Relaxed point defects in Sn3CaO7 (P-1)

Each is one defect in a periodic cell, named by the atoms that it adds and removes. Nearby atoms may have rearranged, and its site needn't be the most stable one. Unless it was free, the lattice is the bulk crystal's, which may come from another functional.

Ca in place of one O atom (Ca9O55Sn24, charge +5, atomic moments summing to 0.9 μB), loosely relaxed in r2SCAN:
88
Lattice="-6.801 4.3399 -6.4009 7.8514 -2.833 -6.4886 -2.0956 -9.8023 -6.4403" pbc="T T T"
O -1.001 -7.836 -16.78
Sn 0.468 -8.524 -15.589
O -3.005 -5.864 -15.425
Ca -0.963 -5.23 -15.38
O 0.767 -6.572 -14.95
O -5.539 -6.403 -14.624
O 2.355 -8.571 -14.479
O -0.663 -8.908 -13.952
Sn 1.241 -3.026 -13.783
Sn 3.574 -10.087 -13.703
Sn 2.444 -6.655 -13.705
Sn -3.714 -6.503 -13.671
O -0.833 -3.514 -13.721
O 4.78 -11.693 -13.157
O 2.453 -4.581 -13.013
O -1.728 -6.373 -12.93
O -3.764 -4.579 -12.835
O -1.179 -0.114 -12.381
Sn -0.496 -7.867 -12.079
O 1.306 -7.015 -12.107
Sn -8.051 -4.408 -12.069
Sn -1.78 -4.413 -12.085
O -4.672 -7.253 -11.985
Sn -2.989 -0.976 -12.044
O 3.74 -9.176 -11.877
O 1.36 -2.075 -11.945
O -4.924 -2.075 -11.732
O 0.566 -9.545 -11.267
O -1.871 -2.504 -11.175
O 0.022 -4.527 -11.097
O -6.351 -4.71 -10.902
Ca -0.85 1.065 -10.466
O -2.483 -5.137 -10.361
Sn 2.478 -9.519 -10.318
O 4.191 -5.107 -10.257
Sn 0.165 -2.643 -10.338
Ca 1.852 -5.743 -10.248
Ca -4.502 -5.639 -10.197
Sn -6.086 -2.844 -10.156
O 2.943 -0.421 -10.158
O 5.234 -7.647 -10.091
O -0.99 -7.449 -10.116
O -3.298 -0.204 -10.067
O 1.95 -7.909 -9.253
O -0.395 -0.963 -9.308
O -4.269 -7.707 -9.185
O 1.652 -3.31 -9.137
O -6.546 -1.147 -9.083
Ca -0.495 -9.452 -9.037
Sn -1.19 -5.749 -9.015
O -4.516 -3.343 -9.019
Ca 3.646 -2.422 -9.022
Sn -3.566 1.574 -9.011
Ca -2.614 -2.213 -8.858
Sn 5.092 -6.269 -8.708
O -0.926 -3.692 -8.603
O 7.11 -5.725 -8.412
O 4.917 -4.206 -8.193
O 0.696 -5.744 -8.074
O -1.618 1.313 -8.08
Sn 6.838 -3.815 -7.534
O 3.518 -6.315 -7.425
O -2.459 -6.09 -7.433
Sn 0.702 -3.764 -7.379
Sn -0.32 -0.207 -7.432
O -4.707 0.852 -7.429
O -0.067 -8.22 -7.183
Sn 1.767 -7.449 -7.249
O 3.968 -1.352 -7.092
O 0.849 -1.763 -6.624
O -1.88 -1.331 -6.626
O -5.94 3.416 -6.499
O -3.541 -3.618 -6.308
O 2.485 -3.774 -6.225
O -0.55 -4.053 -5.724
Sn -3.59 -1.615 -5.655
Sn -2.292 -5.161 -5.562
Sn 2.694 -1.677 -5.628
Sn -4.723 1.942 -5.626
O -0.148 0.637 -5.526
O -1.13 -6.821 -4.82
O -3.474 0.26 -4.806
Ca -0.51 -1.91 -4.602
Ca 1.197 -4.378 -4.307
O 4.247 -1.797 -4.277
Sn -1.615 1.097 -4.288
O 1.641 -2.217 -3.864
O -0.692 -0.28 -2.998

Ca in place of one Sn atom (Ca9O56Sn23, charge -2), loosely relaxed in r2SCAN:
88
Lattice="-6.801 4.3399 -6.4009 7.8514 -2.833 -6.4886 -2.0956 -9.8023 -6.4403" pbc="T T T"
O -0.935 -7.944 -16.767
Sn 0.523 -8.427 -15.517
O -2.858 -5.957 -15.468
Ca -0.924 -4.963 -15.469
O 0.714 -6.46 -14.942
O -5.418 -6.419 -14.912
O 2.436 -8.534 -14.571
O 0.154 -1.431 -14.49
O -0.752 -8.933 -13.946
Sn 2.409 -6.558 -13.771
Sn 3.621 -10.158 -13.739
Sn -3.712 -6.546 -13.73
Sn 1.244 -3.059 -13.724
O -0.576 -3.91 -13.519
O 4.85 -11.695 -12.987
O -3.645 -4.553 -13.011
O 2.403 -4.557 -12.96
O -1.848 -6.473 -12.786
O 1.186 -7.148 -12.293
O -4.93 -7.088 -12.235
O -1.136 -0.079 -12.236
Sn -0.616 -7.994 -12.079
Sn -1.787 -4.471 -12.052
Sn -7.911 -4.432 -11.978
Sn -2.961 -0.912 -12.011
O 3.615 -9.263 -11.903
O -4.713 -2.116 -11.826
O 1.378 -2.102 -11.839
O 0.513 -9.621 -11.238
O -1.802 -2.533 -11.203
O -7.857 -2.571 -11.121
O -0.086 -4.612 -10.852
O -6.217 -4.633 -10.774
Ca 1.585 -6.068 -10.4
Sn 2.499 -9.734 -10.326
Ca -4.553 -6.042 -10.294
O -2.636 -5.077 -10.341
O 3.497 -5.079 -10.302
Sn 0.145 -2.652 -10.269
Sn -6.005 -2.593 -10.276
Ca -0.795 1.013 -10.333
O -0.711 -7.326 -10.139
O -3.086 -0.274 -10.051
O 3.067 -0.327 -10.103
O 5.448 -7.294 -9.992
O 2.019 -8.065 -9.262
O -4.197 -8.054 -9.217
O -0.348 -0.985 -9.227
O -6.46 -0.93 -9.163
Sn -1.21 -5.674 -9.073
Ca -0.254 -9.282 -8.981
Sn 4.933 -5.68 -9.044
O 1.597 -3.199 -9.036
O -4.582 -3.138 -9.032
Ca 3.548 -2.304 -8.985
Sn -3.576 1.419 -9.041
Ca -2.624 -2.276 -8.904
O -0.942 -3.715 -8.484
O 5.215 -3.738 -8.506
O 0.787 -5.789 -8.171
O -1.604 1.312 -8.092
O -2.489 -6.294 -7.671
O 3.701 -6.197 -7.476
O -4.781 0.918 -7.438
Sn 1.927 -7.371 -7.309
Sn 6.907 -3.853 -7.309
Sn 0.798 -3.841 -7.303
Sn -0.434 -0.309 -7.276
O 0.131 -8.24 -7.06
O 3.887 -1.2 -7.093
O -2.257 -1.112 -7.046
O 0.822 -1.799 -6.595
O 2.708 -3.714 -6.411
O -3.618 -3.533 -6.448
O -5.859 3.391 -6.319
O -0.191 -4.43 -5.763
Ca -2.279 -5.166 -5.669
Sn 2.651 -1.754 -5.619
Sn -3.525 -1.685 -5.583
Sn -4.661 1.876 -5.57
O -0.313 0.655 -5.409
O -3.517 0.257 -4.778
O 4.315 -1.922 -4.391
O -1.798 -1.81 -4.405
Ca -0.183 -3.329 -3.908
O 1.776 -2.386 -3.893
Sn -1.548 0.123 -3.831
O -0.107 -0.38 -2.56

Ca in place of one Sn atom (Ca9O56Sn23, charge -1, atomic moments summing to 0.8 μB), loosely relaxed in r2SCAN:
88
Lattice="-6.801 4.3399 -6.4009 7.8514 -2.833 -6.4886 -2.0956 -9.8023 -6.4403" pbc="T T T"
O -0.929 -7.852 -16.762
Sn 0.52 -8.42 -15.52
O -2.859 -5.95 -15.464
Ca -0.916 -4.965 -15.47
O 0.724 -6.45 -14.947
O -5.417 -6.429 -14.912
O 2.428 -8.535 -14.574
O 0.14 -1.433 -14.477
O -0.75 -8.959 -13.949
Sn 2.405 -6.562 -13.76
Sn 3.61 -10.165 -13.744
Sn -3.707 -6.555 -13.728
Sn 1.245 -3.062 -13.724
O -0.572 -3.92 -13.512
O 4.854 -11.688 -12.995
O -3.648 -4.561 -12.988
O 2.387 -4.559 -12.953
O -1.848 -6.481 -12.775
O 1.177 -7.156 -12.293
O -4.922 -7.093 -12.233
O -1.137 -0.074 -12.23
Sn -0.621 -8.006 -12.075
Sn -1.783 -4.483 -12.045
Sn -7.9 -4.41 -11.996
Sn -2.952 -0.921 -11.997
O 3.586 -9.276 -11.903
O 1.379 -2.08 -11.862
O -4.749 -2.075 -11.83
O 0.5 -9.634 -11.235
O -1.801 -2.537 -11.202
O -6.213 -4.614 -10.784
O -0.096 -4.598 -10.822
Ca 1.572 -6.076 -10.404
Sn 2.485 -9.744 -10.314
Ca -4.55 -6.036 -10.298
O -2.634 -5.051 -10.315
O 3.493 -5.097 -10.307
Sn -5.983 -2.601 -10.252
Sn 0.153 -2.622 -10.316
Ca -0.772 1.029 -10.333
O -0.713 -7.323 -10.132
O 3.049 -0.305 -10.124
O 5.455 -7.291 -9.983
O -3.076 -0.291 -10.046
O 2.02 -8.066 -9.258
O -4.195 -8.056 -9.225
O -0.334 -0.991 -9.23
O -6.458 -0.919 -9.175
Sn -1.219 -5.683 -9.057
O 1.623 -3.19 -9.108
Ca -0.266 -9.296 -8.981
Sn 4.915 -5.686 -9.034
O -4.568 -3.141 -9.01
Ca 3.567 -2.266 -9.012
Sn -3.562 1.404 -9.042
Ca -2.603 -2.3 -8.894
O 5.206 -3.74 -8.513
O -0.915 -3.739 -8.402
O 0.802 -5.788 -8.144
O -1.593 1.306 -8.095
O -2.497 -6.292 -7.653
O 3.7 -6.204 -7.463
O -4.785 0.921 -7.451
Sn 0.882 -3.854 -7.38
Sn 1.94 -7.39 -7.302
Sn 6.901 -3.847 -7.307
Sn -0.44 -0.321 -7.279
O 0.131 -8.226 -7.078
O 3.87 -1.205 -7.098
O -2.26 -1.117 -7.049
O 0.784 -1.875 -6.581
O 2.704 -3.728 -6.414
O -3.622 -3.521 -6.444
O -5.861 3.411 -6.319
O -0.183 -4.447 -5.763
Ca -2.38 -5.168 -5.642
Sn 2.649 -1.76 -5.618
Sn -3.542 -1.671 -5.589
Sn -4.658 1.887 -5.59
O -0.306 0.634 -5.413
O -1.005 -6.836 -4.772
O -3.52 0.261 -4.785
O 4.315 -1.932 -4.393
O -1.804 -1.821 -4.424
O 1.787 -2.413 -3.902
Ca -0.185 -3.274 -3.823
Sn -1.55 0.119 -3.843
O -0.114 -0.417 -2.578

Sn in place of one O atom (Ca8O55Sn25, charge +2), loosely relaxed in r2SCAN:
88
Lattice="-6.801 4.3399 -6.4009 7.8514 -2.833 -6.4886 -2.0956 -9.8023 -6.4403" pbc="T T T"
O -0.919 -7.814 -16.774
Sn 0.494 -8.396 -15.498
O -2.87 -6.076 -15.451
Ca -0.956 -5.034 -15.513
O -5.438 -6.444 -14.897
O 0.695 -6.441 -14.936
O 2.46 -8.513 -14.558
O 0.062 -1.419 -14.536
O -0.816 -8.949 -13.964
Sn 1.229 -3.051 -13.81
Sn 3.61 -10.149 -13.706
Sn -3.711 -6.601 -13.699
Sn 2.295 -6.549 -13.713
O -0.525 -3.996 -13.519
O -3.636 -4.565 -13.066
O 4.845 -11.65 -12.982
O 2.411 -4.53 -12.921
O -1.928 -6.488 -12.66
O -4.945 -7.072 -12.216
O 1.032 -7.114 -12.248
O -1.098 -0.048 -12.203
Sn -0.702 -8.051 -12.06
Sn -1.83 -4.445 -12.084
Sn -7.874 -4.421 -11.992
O 1.398 -2.029 -11.979
Sn -2.947 -0.86 -12.023
O 3.562 -9.268 -11.764
O -4.597 -2.184 -11.795
Sn 4.059 -7.271 -11.632
O -1.731 -2.487 -11.319
O 0.452 -9.641 -11.181
O -6.197 -4.535 -10.747
O -0.205 -4.525 -10.731
O 3.531 -5.355 -10.534
Sn 0.204 -2.507 -10.477
Ca 1.438 -5.995 -10.374
Ca -4.568 -5.999 -10.309
O -2.711 -4.862 -10.269
Sn -5.905 -2.534 -10.256
Ca -0.758 1.064 -10.283
Sn 2.388 -9.833 -10.18
O -0.788 -7.346 -10.114
O -3.094 -0.322 -10.061
O 2.987 -0.26 -10.141
O 5.157 -7.352 -9.897
O 2.084 -8.018 -9.321
O -4.193 -7.984 -9.186
Sn -1.253 -5.662 -9.176
O 1.579 -3.23 -9.21
O -0.393 -1.062 -9.231
O -6.56 -0.881 -9.241
Ca -2.54 -2.399 -9.071
Sn 4.907 -5.599 -8.997
Sn -3.579 1.359 -9.05
Ca -0.325 -9.298 -8.924
Ca 3.487 -2.134 -8.917
O -4.583 -2.99 -8.84
O 5.136 -3.655 -8.526
O 0.811 -5.79 -8.151
O -1.074 -3.987 -7.983
O -1.659 1.229 -8.043
O -2.36 -6.394 -7.615
O 3.676 -6.126 -7.493
Sn 0.962 -3.833 -7.401
O -4.756 0.873 -7.433
Sn 1.965 -7.376 -7.323
Sn 6.867 -3.809 -7.3
Sn -0.475 -0.368 -7.285
O 0.152 -8.198 -7.062
O -2.292 -1.315 -7.103
O 3.866 -1.089 -7.029
O 0.811 -1.854 -6.635
O 2.814 -3.637 -6.509
O -5.863 3.451 -6.387
Sn -1.462 -5.243 -6.126
O 0.306 -4.52 -5.647
Sn 2.632 -1.739 -5.596
Sn -3.594 -1.376 -5.626
Sn -4.685 1.97 -5.62
O -0.38 0.589 -5.417
O -0.995 -6.814 -4.843
O -3.578 0.373 -4.694
O 4.299 -1.965 -4.383
O -1.915 -1.76 -4.409
Ca -0.194 -3.175 -3.918
O 1.78 -2.412 -3.887
Sn -1.575 0.183 -3.787
O -0.15 -0.451 -2.58

Sn in place of one O atom (Ca8O55Sn25, charge +4), loosely relaxed in r2SCAN:
88
Lattice="-6.801 4.3399 -6.4009 7.8514 -2.833 -6.4886 -2.0956 -9.8023 -6.4403" pbc="T T T"
O -0.99 -7.873 -16.765
Sn 0.441 -8.543 -15.536
O -2.948 -5.943 -15.439
Ca -0.96 -5.113 -15.345
O 0.72 -6.591 -14.929
O -5.503 -6.349 -14.829
O 0.179 -1.442 -14.667
O 2.393 -8.602 -14.523
O -0.74 -8.97 -13.91
Sn 1.207 -3.075 -13.762
Sn 3.598 -10.11 -13.703
Sn 2.429 -6.684 -13.706
Sn -3.752 -6.499 -13.676
O -0.675 -3.779 -13.543
O 4.822 -11.674 -13.124
O 2.424 -4.621 -13.026
O -3.705 -4.538 -12.901
O -1.824 -6.424 -12.831
O -1.163 -0.009 -12.37
O -4.9 -7.172 -12.166
O 1.227 -7.117 -12.19
Sn -0.602 -7.914 -12.058
Sn -2.888 -0.939 -12.074
Sn -1.784 -4.453 -12.023
Sn -8.024 -4.417 -12.025
O 1.394 -2.112 -11.902
O 3.717 -9.209 -11.841
O -4.807 -2.107 -11.73
O 0.512 -9.578 -11.232
O -1.819 -2.481 -11.194
O -6.336 -4.728 -10.84
O -0.073 -4.541 -10.844
O 3.697 -5.151 -10.353
Ca -0.85 1.083 -10.425
Sn 2.459 -9.625 -10.268
Ca 1.623 -5.959 -10.314
Ca -4.556 -5.907 -10.315
O -2.617 -5.034 -10.292
Sn 0.152 -2.576 -10.32
O 5.29 -7.5 -10.073
O -0.775 -7.271 -10.105
Sn -6.093 -2.884 -10.121
O 2.995 -0.404 -10.128
O -3.266 -0.193 -10.091
O -0.417 -0.924 -9.271
O 1.959 -7.985 -9.205
O -4.154 -7.844 -9.182
O -6.552 -1.145 -9.11
Sn 4.996 -5.865 -8.992
Sn -1.23 -5.629 -9.02
O -4.547 -3.301 -8.966
O 1.56 -3.11 -9.011
Ca 3.557 -2.364 -9.02
Sn -3.596 1.549 -9.002
Ca -0.306 -9.188 -8.946
Ca -2.653 -2.23 -8.924
O 5.288 -3.8 -8.751
O -0.992 -3.663 -8.456
O -1.675 1.341 -8.102
O 0.716 -5.719 -8.038
O 3.645 -6.181 -7.501
Sn 6.898 -3.833 -7.469
O -4.786 0.876 -7.472
O -2.44 -6.109 -7.4
Sn -0.467 -0.181 -7.375
Sn 0.689 -3.775 -7.345
Sn 1.863 -7.377 -7.233
O 3.938 -1.306 -7.1
O 0.045 -8.164 -7.035
O -2.093 -1.29 -6.874
O 0.693 -1.751 -6.44
O -5.913 3.415 -6.418
O -3.544 -3.673 -6.302
O 2.501 -3.745 -6.263
Sn -3.622 -1.662 -5.657
Sn 2.67 -1.668 -5.651
O -0.506 -4.069 -5.642
Sn -4.708 1.925 -5.619
Sn -2.323 -5.183 -5.524
O -0.312 0.697 -5.459
O -1.138 -6.816 -4.781
O -3.466 0.221 -4.8
Sn -0.428 -2.106 -4.545
Ca 1.308 -4.519 -4.328
O 4.193 -1.861 -4.315
O 1.56 -2.345 -3.945
Sn -1.609 0.484 -3.911
O -0.147 -0.366 -2.818

Sn in place of one O atom (Ca8O55Sn25, charge +6), loosely relaxed in r2SCAN:
88
Lattice="-6.801 4.3399 -6.4009 7.8514 -2.833 -6.4886 -2.0956 -9.8023 -6.4403" pbc="T T T"
O -0.925 -7.94 -16.88
Sn 0.522 -8.569 -15.64
O -2.962 -6.045 -15.52
Ca -0.958 -5.188 -15.328
O 0.779 -6.611 -15.008
O -5.533 -6.327 -14.746
O 2.426 -8.613 -14.559
O -0.613 -8.903 -13.993
Sn 3.625 -10.138 -13.793
Sn 2.484 -6.689 -13.782
Sn 1.218 -3.053 -13.807
Sn -3.717 -6.472 -13.697
O -0.818 -3.531 -13.677
O 4.843 -11.754 -13.273
O 2.477 -4.6 -13.118
O -1.704 -6.323 -12.97
O -3.761 -4.598 -12.836
O 1.362 -7.042 -12.195
Sn -0.471 -7.795 -12.113
O -4.745 -7.291 -12.079
Sn -8.017 -4.397 -12.123
Sn -1.772 -4.388 -12.061
Sn -2.854 -0.881 -12.069
O 1.318 -2.053 -11.978
O 3.709 -9.247 -11.897
O -0.96 -0.194 -11.924
O -4.939 -2.062 -11.733
O 0.555 -9.531 -11.282
O -1.923 -2.509 -11.113
O -6.311 -4.703 -10.976
O 0.012 -4.446 -11.008
O -2.477 -5.199 -10.375
Sn 0.118 -2.516 -10.365
Sn 2.459 -9.543 -10.29
Ca 1.678 -5.901 -10.266
Ca -4.496 -5.728 -10.283
Ca -0.844 1.239 -10.253
O 3.872 -5.11 -10.188
Sn -6.081 -2.865 -10.185
O 3.093 -0.451 -10.161
O 5.237 -7.58 -10.065
O -0.633 -7.31 -10.107
O -3.328 -0.154 -10.054
O -3.975 -7.796 -9.278
O 2.107 -7.922 -9.194
O -0.521 -0.94 -9.192
Ca -0.6 -9.407 -9.053
O -4.494 -3.372 -9.069
O 1.567 -3.024 -9.059
O -6.572 -1.178 -9.11
Sn -1.193 -5.709 -8.989
Ca 3.714 -2.651 -9.014
Sn -3.613 1.594 -8.997
Ca -2.654 -2.184 -8.863
Sn 5.018 -6.121 -8.753
O -0.997 -3.692 -8.459
O 7.111 -5.737 -8.386
O 0.718 -5.693 -8.022
O 4.963 -4.226 -7.953
O -1.696 1.307 -7.998
O -4.759 0.877 -7.479
O -2.432 -6.107 -7.397
Sn 0.721 -3.741 -7.4
Sn -0.291 -0.1 -7.409
O 3.554 -6.328 -7.349
O -0.051 -8.19 -7.238
Sn 1.797 -7.425 -7.213
Sn 6.787 -4.01 -7.21
O 4.001 -1.369 -7.18
O -5.891 3.406 -6.551
O 0.779 -1.688 -6.501
O -3.495 -3.62 -6.334
O 2.481 -3.709 -6.233
O -1.789 -1.235 -6.19
Sn 2.736 -1.616 -5.709
O -0.57 -3.855 -5.561
Sn -3.69 -1.698 -5.556
O -0.117 0.838 -5.576
Sn -4.777 1.913 -5.635
Sn -2.37 -5.206 -5.512
O -3.652 0.229 -4.855
O -1.152 -6.808 -4.838
Sn -0.393 -1.954 -4.76
Sn -1.776 0.987 -4.493
Ca 1.261 -4.449 -4.296
O 4.151 -1.829 -4.288
O 1.495 -2.182 -3.952
O -0.942 -0.593 -3.436

Sn in place of one O atom (Ca8O55Sn25, charge -2), loosely relaxed in r2SCAN:
88
Lattice="-6.801 4.3399 -6.4009 7.8514 -2.833 -6.4886 -2.0956 -9.8023 -6.4403" pbc="T T T"
O -0.998 -8.069 -16.832
Sn 0.472 -8.396 -15.562
O -2.763 -6.201 -15.634
Ca -1.119 -4.833 -15.232
O 0.68 -6.365 -14.998
O -5.284 -6.41 -14.908
O 2.383 -8.515 -14.55
O 0.107 -1.399 -14.509
O -0.672 -9.026 -13.934
Sn 3.54 -10.166 -13.739
Sn -3.521 -6.582 -13.745
Sn 2.407 -6.555 -13.74
Sn 1.332 -2.945 -13.65
O -2.999 -4.624 -13.431
O -0.308 -3.977 -13.384
O 4.728 -11.686 -12.978
O 2.505 -4.535 -13.005
O -1.634 -6.617 -12.815
O 1.226 -7.144 -12.284
O -4.854 -6.919 -12.257
O -1.179 -0.084 -12.279
Sn -2.98 -0.952 -12.151
Sn -0.53 -8.093 -12.03
Sn -1.517 -4.653 -11.993
Sn -8.028 -4.374 -11.994
O 3.615 -9.174 -11.912
O 1.518 -2.068 -11.769
Sn -4.196 -3.338 -11.484
O 0.578 -9.675 -11.269
O -1.535 -2.672 -11.175
O -6.378 -4.703 -10.799
O 0.067 -4.726 -10.713
Ca 1.718 -6.117 -10.402
O -2.518 -5.382 -10.372
Sn 2.536 -9.837 -10.317
O 3.472 -4.85 -10.343
Ca -0.858 0.927 -10.322
Ca -4.594 -6.032 -10.228
Sn 0.247 -2.694 -10.25
O -0.628 -7.445 -10.075
O 5.338 -7.304 -10.138
Sn -6.222 -2.363 -10.126
O 3.141 -0.315 -10.095
O -3.046 -0.201 -10.009
O 2.018 -8.141 -9.358
O -4.088 -7.969 -9.192
Sn 4.948 -5.573 -9.166
O -0.321 -1.028 -9.179
Ca 3.527 -2.314 -9.085
O -6.558 -0.708 -9.08
Ca -0.26 -9.464 -8.997
Sn -1.175 -5.809 -8.983
Ca -2.559 -2.205 -9.001
Sn -3.529 1.425 -8.995
O -4.575 -3.059 -8.874
O 1.568 -3.107 -8.866
O 5.229 -3.627 -8.55
O -1.029 -3.791 -8.44
O 0.749 -5.714 -8.196
O -1.551 1.282 -8.011
O 3.691 -6.088 -7.744
Sn 1.707 -7.388 -7.512
O -2.561 -6.117 -7.465
O -4.721 0.995 -7.388
O -0.312 -8.065 -7.256
Sn 6.88 -3.827 -7.321
Sn -0.404 -0.32 -7.262
Sn 0.634 -3.818 -7.243
O 3.837 -1.256 -7.132
O -2.224 -1.182 -7.067
O 0.677 -1.863 -6.408
O -5.858 3.438 -6.384
O 2.487 -3.75 -6.304
O -3.615 -3.661 -6.197
O -0.515 -4.48 -5.744
Sn -2.412 -5.211 -5.569
Sn 2.622 -1.798 -5.623
Sn -3.502 -1.613 -5.621
Sn -4.587 2.012 -5.572
O -0.278 0.624 -5.389
O -3.395 0.361 -4.842
O -1.481 -6.847 -4.666
O 4.322 -1.954 -4.472
O -1.817 -1.804 -4.39
Ca -0.132 -3.19 -3.924
O 1.81 -2.274 -3.793
Sn -1.538 0.184 -3.831
O -0.127 -0.433 -2.598

Sn in place of one O atom (Ca8O55Sn25, charge +3, atomic moments summing to 0.8 μB), loosely relaxed in r2SCAN:
88
Lattice="-6.801 4.3399 -6.4009 7.8514 -2.833 -6.4886 -2.0956 -9.8023 -6.4403" pbc="T T T"
O -0.91 -7.846 -16.842
Sn 0.457 -8.394 -15.514
Ca -0.948 -5.005 -15.503
O -2.822 -6.141 -15.445
O -5.386 -6.438 -14.906
O 0.584 -6.492 -14.836
O 2.446 -8.501 -14.554
O 0.084 -1.419 -14.521
O -0.787 -8.957 -13.928
Sn 2.277 -6.535 -13.801
Sn 1.242 -3.053 -13.799
Sn 3.588 -10.163 -13.722
Sn -3.659 -6.631 -13.679
O -0.504 -3.996 -13.493
O -3.607 -4.559 -13.133
O 4.873 -11.646 -13.04
O 2.439 -4.575 -12.931
O -1.865 -6.483 -12.636
O -4.926 -7.07 -12.218
O -1.07 -0.058 -12.191
O 1.261 -7.15 -12.143
Sn -1.842 -4.43 -12.075
Sn -0.61 -8.035 -12.038
Sn -7.862 -4.384 -12.044
O 1.42 -2.049 -11.96
Sn -2.926 -0.85 -12.04
O -4.601 -2.14 -11.866
O 3.583 -9.376 -11.762
Sn 3.662 -7.379 -11.317
O -1.762 -2.473 -11.316
O 0.5 -9.649 -11.176
O -6.222 -4.446 -10.757
O -0.275 -4.467 -10.701
O 3.522 -5.368 -10.517
Sn 0.185 -2.47 -10.472
Sn -5.926 -2.433 -10.366
Ca -4.622 -5.966 -10.314
Ca 1.39 -5.771 -10.337
O -2.731 -4.899 -10.27
Ca -0.737 1.039 -10.262
Sn 2.421 -9.947 -10.176
O -0.68 -7.33 -10.089
O -3.128 -0.352 -10.064
O 3.014 -0.248 -10.149
O 5.268 -7.314 -10.008
O 2.402 -7.944 -9.564
O -4.181 -7.955 -9.205
O 1.525 -3.261 -9.184
O -0.391 -1.051 -9.203
O -6.576 -0.875 -9.237
Sn -1.302 -5.695 -9.132
Ca -2.564 -2.409 -9.068
Sn 4.969 -5.592 -9.015
Sn -3.565 1.328 -9.044
Ca -0.35 -9.396 -8.941
O -4.639 -2.97 -8.921
Ca 3.453 -2.164 -8.939
O 5.128 -3.651 -8.511
O 0.818 -5.797 -8.145
O -1.656 1.213 -8.026
O -1.135 -4.014 -7.943
O -2.424 -6.347 -7.558
O 3.72 -6.133 -7.526
Sn 2.007 -7.349 -7.371
Sn 0.897 -3.855 -7.356
O -4.75 0.864 -7.433
Sn 6.875 -3.802 -7.298
Sn -0.464 -0.362 -7.248
O 0.226 -8.24 -7.135
O -2.275 -1.329 -7.101
O 3.85 -1.118 -7.05
O 0.785 -1.873 -6.594
O 2.76 -3.666 -6.486
O -5.828 3.462 -6.43
Sn -1.684 -5.122 -6.049
O 0.16 -4.518 -5.612
Sn 2.629 -1.757 -5.606
Sn -3.566 -1.42 -5.623
Sn -4.673 1.973 -5.628
O -0.342 0.613 -5.394
O -1.062 -6.773 -4.896
O -3.58 0.352 -4.712
O 4.303 -2.045 -4.404
O -1.92 -1.757 -4.393
Ca -0.164 -3.12 -3.895
O 1.804 -2.356 -3.851
Sn -1.587 0.21 -3.801
O -0.18 -0.485 -2.608

Sn in place of one O atom (Ca8O55Sn25, charge +5, atomic moments summing to 0.8 μB), loosely relaxed in r2SCAN:
88
Lattice="-6.801 4.3399 -6.4009 7.8514 -2.833 -6.4886 -2.0956 -9.8023 -6.4403" pbc="T T T"
O -0.976 -7.893 -16.845
Sn 0.481 -8.539 -15.622
O -2.968 -6.017 -15.477
Ca -0.967 -5.176 -15.325
O 0.768 -6.594 -14.991
O -5.535 -6.368 -14.676
O 2.411 -8.592 -14.556
O -0.613 -8.94 -13.971
Sn 3.604 -10.111 -13.772
Sn 2.487 -6.675 -13.779
Sn 1.201 -3.063 -13.781
Sn -3.713 -6.509 -13.67
O -0.78 -3.604 -13.632
O 4.834 -11.708 -13.267
O 2.473 -4.606 -13.114
O -1.702 -6.328 -12.959
O -3.76 -4.603 -12.829
O 1.355 -7.068 -12.206
Sn -0.479 -7.814 -12.107
O -4.749 -7.33 -12.05
Sn -8.039 -4.414 -12.108
O -1.065 -0.126 -12.121
Sn -1.774 -4.408 -12.05
Sn -2.892 -0.933 -12.041
O 3.726 -9.217 -11.892
O 1.315 -2.091 -11.93
O -4.9 -2.079 -11.733
O 0.559 -9.539 -11.246
O -1.899 -2.515 -11.102
O -6.342 -4.722 -10.942
O -0.019 -4.496 -10.94
O -2.514 -5.199 -10.366
Sn 2.485 -9.564 -10.297
Ca 1.625 -5.963 -10.264
Ca -4.527 -5.76 -10.282
O 3.736 -5.23 -10.259
Sn 0.126 -2.566 -10.31
Ca -0.86 1.127 -10.303
Sn -6.103 -2.868 -10.188
O 2.99 -0.425 -10.161
O 5.242 -7.595 -10.075
O -0.641 -7.297 -10.107
O -3.307 -0.186 -10.033
O -4.178 -7.835 -9.252
O 2.061 -7.967 -9.188
O -0.506 -0.961 -9.17
O -4.511 -3.365 -9.083
O -6.567 -1.177 -9.107
Ca -0.516 -9.383 -9.039
Sn -1.19 -5.685 -9.006
O 1.564 -3.034 -8.997
Ca 3.654 -2.458 -8.978
Sn -3.598 1.572 -8.963
Sn 4.993 -6.055 -8.854
Ca -2.664 -2.208 -8.848
O -0.989 -3.678 -8.476
O 7.091 -5.761 -8.36
O 5.032 -4.1 -8.296
O 0.718 -5.708 -8.021
O -1.678 1.281 -8.01
O 3.594 -6.304 -7.384
O -2.441 -6.105 -7.424
Sn 6.768 -3.916 -7.375
Sn 0.708 -3.762 -7.35
O -4.764 0.854 -7.445
Sn -0.295 -0.146 -7.35
O -0.03 -8.197 -7.188
Sn 1.817 -7.429 -7.221
O 3.973 -1.318 -7.087
O -5.936 3.401 -6.533
O -3.463 -3.599 -6.388
O 0.733 -1.725 -6.389
O 2.499 -3.73 -6.213
O -1.793 -1.141 -6.085
O -0.534 -4.009 -5.646
Sn 2.697 -1.643 -5.638
O -0.147 0.918 -5.594
Sn -4.794 1.907 -5.625
Sn -2.33 -5.194 -5.537
Sn -3.694 -1.692 -5.542
O -1.149 -6.827 -4.833
O -3.669 0.221 -4.783
Sn -0.48 -2.049 -4.527
Sn -1.755 0.929 -4.436
Ca 1.27 -4.457 -4.287
O 4.173 -1.839 -4.255
O 1.549 -2.236 -3.883
O -0.631 -0.396 -3.287
